Relaxed surfaces of NbAg3S4 (P-43m)

Miller indices refer to the conventional cell with roughly a = 6.0 Å. A slab's termination, or an adsorbate's site, needn't be the most stable one. Unless it was free, the lattice is the bulk crystal's, which may come from another functional.

A (100) slab (18 Ag, 6 Nb and 24 S atoms), relaxed in r2SCAN:
48
Lattice="8.5616 0 0 0 8.5616 0 0 0 32.942" pbc="T T F"
Ag 0 0 7.612
S 4.281 2.428 9.015
S 4.281 6.133 9.015
S 0 1.94 9.098
S 0 6.622 9.098
Ag 2.205 2.106 10.408
Ag 6.357 2.106 10.408
Nb 4.281 4.281 10.383
Ag 2.205 6.456 10.408
Ag 6.357 6.456 10.408
Nb 0 0 10.466
S 2.366 4.281 11.747
S 6.196 4.281 11.747
S 1.908 0 11.789
S 6.654 0 11.789
Ag 4.281 4.281 13.423
Ag 0 0 13.468
S 0 1.908 15.137
S 4.281 2.371 15.106
S 4.281 6.19 15.106
S 0 6.654 15.137
Nb 0 0 16.491
Ag 2.153 2.128 16.471
Ag 6.409 2.128 16.471
Nb 4.281 4.281 16.451
Ag 2.153 6.433 16.471
Ag 6.409 6.433 16.471
S 1.91 0 17.836
S 6.652 0 17.836
S 2.373 4.281 17.805
S 6.188 4.281 17.805
Ag 0 0 19.519
Ag 4.281 4.281 19.474
S 0 1.915 21.195
S 4.281 2.373 21.153
S 4.281 6.188 21.153
S 0 6.647 21.195
Ag 2.175 2.076 22.534
Ag 6.387 2.076 22.534
Nb 4.281 4.281 22.476
Ag 2.175 6.486 22.534
Ag 6.387 6.486 22.534
Nb 0 0 22.559
S 2.341 4.281 23.844
S 6.221 4.281 23.844
S 1.852 0 23.927
S 6.709 0 23.927
Ag 4.281 4.281 25.33

A (100) slab (9 Ag, 3 Nb and 12 S atoms), relaxed in r2SCAN with the first 11 atoms held:
24
Lattice="6.054 0 0 0 6.054 0 0 0 31.2646" pbc="T T F"
S 1.35 1.35 11.767
S 4.704 4.704 11.767
Ag 0 0 13.444
S 4.704 1.35 15.121
S 1.35 4.704 15.121
Nb 0 0 16.471
Ag 3.027 0 16.471
Ag 0 3.027 16.471
S 1.35 1.35 17.821
S 4.704 4.704 17.821
Ag 0 0 19.498
Ag 0 0 7.502
S 4.695 1.359 9.033
S 1.359 4.695 9.033
Nb 0 0 10.439
Ag 3.027 0 10.422
Ag 0 3.027 10.422
S 4.694 1.36 21.154
S 1.36 4.694 21.154
Nb 0 0 22.508
Ag 3.027 0 22.57
Ag 0 3.027 22.57
S 1.3 1.3 23.869
S 4.754 4.754 23.869

A (110) slab (9 Ag, 3 Nb and 12 S atoms), relaxed in r2SCAN:
24
Lattice="6.054 0 0 0 8.5616 0 0 0 27.6225" pbc="T T F"
S 1.328 4.309 7.617
Ag 0.194 6.469 7.738
S 4.75 2.395 9.423
Ag 3.019 4.235 9.507
Nb 6.045 4.276 9.536
S 4.667 6.223 9.603
S 1.342 4.234 11.442
Ag 5.958 2.116 11.625
Ag 0.037 6.384 11.719
S 1.32 0.008 11.903
Ag 2.999 0.005 13.811
Nb 6.025 0.009 13.811
S 4.67 1.911 13.811
S 4.684 6.655 13.811
S 1.32 0.008 15.719
Ag 0.037 6.384 15.903
Ag 5.958 2.116 15.998
S 1.342 4.234 16.181
S 4.667 6.223 18.019
Ag 3.019 4.235 18.115
Nb 6.045 4.276 18.086
S 4.75 2.395 18.2
Ag 0.194 6.469 19.885
S 1.328 4.309 20.006

A (310) slab (18 Ag, 6 Nb and 24 S atoms), relaxed in r2SCAN with the first 24 atoms held:
48
Lattice="6.054 0 0 0 19.1444 0 0 0 28.931" pbc="T T F"
S 1.35 1.061 11.969
Nb 0 15.316 12.176
Ag 3.027 15.316 12.176
S 1.35 10.426 12.383
S 4.704 17.023 13.03
Ag 0 2.872 13.133
Ag 0 12.444 13.133
S 4.704 7.865 13.237
S 1.35 14.462 13.883
Nb 0 9.572 14.091
Ag 3.027 9.572 14.091
S 1.35 4.682 14.298
S 4.704 11.279 14.944
Ag 0 6.701 15.048
Ag 0 16.273 15.048
S 4.704 2.122 15.151
S 1.35 8.719 15.798
Nb 0 3.829 16.005
Ag 3.027 3.829 16.005
S 1.35 18.084 16.212
S 4.704 5.536 16.859
Ag 0 0.957 16.962
Ag 0 10.529 16.962
S 4.704 15.523 17.066
Ag 0.169 0.959 7.638
S 1.35 2.86 8.581
S 4.688 0.181 9.386
Ag 0.006 14.408 9.438
Nb 0.006 1.945 10.283
Ag 3.031 1.976 10.279
S 1.37 16.183 10.429
S 4.76 3.631 11.069
Ag 6.046 18.2 11.246
S 4.684 13.575 11.287
Ag 0.121 8.526 11.413
S 1.296 3.032 17.697
Nb 6.051 17.245 17.942
Ag 3.028 17.259 17.989
S 1.355 12.36 18.086
S 4.753 18.915 18.8
S 4.676 9.76 18.928
Ag 0.03 14.398 18.93
S 1.3 16.452 19.648
Nb 0.008 11.51 19.81
Ag 3.036 11.559 19.847
Ag 0.209 8.761 20.534
S 4.781 13.152 20.714
S 1.352 10.677 21.524

A (311) slab (18 Ag, 6 Nb and 24 S atoms), relaxed in r2SCAN with the first 19 atoms held:
48
Lattice="8.5616 0 0 4.2808 14.1979 0 0 0 25.5344" pbc="T T F"
S 4.281 11.337 10.843
S 1.909 4.587 11.041
S 6.653 4.587 11.041
Ag 4.281 0 11.349
Ag 2.14 7.099 11.349
Ag 6.421 7.099 11.349
Nb 8.562 5.163 12.261
S 4.281 7.884 12.471
S 8.562 7.465 12.668
S 2.372 0.715 12.866
S 6.189 0.715 12.866
Ag 2.14 3.227 13.174
Ag 6.421 3.227 13.174
Ag 4.281 10.326 13.174
Nb 4.281 1.291 14.087
S 8.562 4.012 14.296
S 4.281 3.593 14.494
S 6.189 11.041 14.691
S 10.934 11.041 14.691
S 6.697 12.351 7.391
S 10.427 12.351 7.391
Ag 4.281 7.778 7.886
S 8.562 1.998 7.993
Ag 1.742 0.385 8.173
Ag 6.82 0.385 8.173
Nb 8.562 12.918 8.615
S 4.281 1.006 8.999
S 6.221 8.474 9.217
S 10.903 8.474 9.217
Ag 6.401 11.024 9.501
Ag 10.722 11.024 9.501
Ag 8.562 3.434 9.858
Nb 4.281 9.055 10.454
S 8.562 11.745 10.669
Ag 8.562 6.467 15.006
Ag 6.358 13.584 14.999
Ag 10.766 13.584 14.999
Nb 4.281 11.614 15.935
S 4.281 0.101 16.138
S 4.281 13.871 16.401
S 6.675 7.101 16.628
S 10.449 7.101 16.628
Ag 4.281 2.482 16.687
Ag 6.384 9.647 16.833
Ag 10.739 9.647 16.833
Nb 8.562 7.783 17.656
S 4.281 10.505 17.945
S 8.562 9.963 18.184
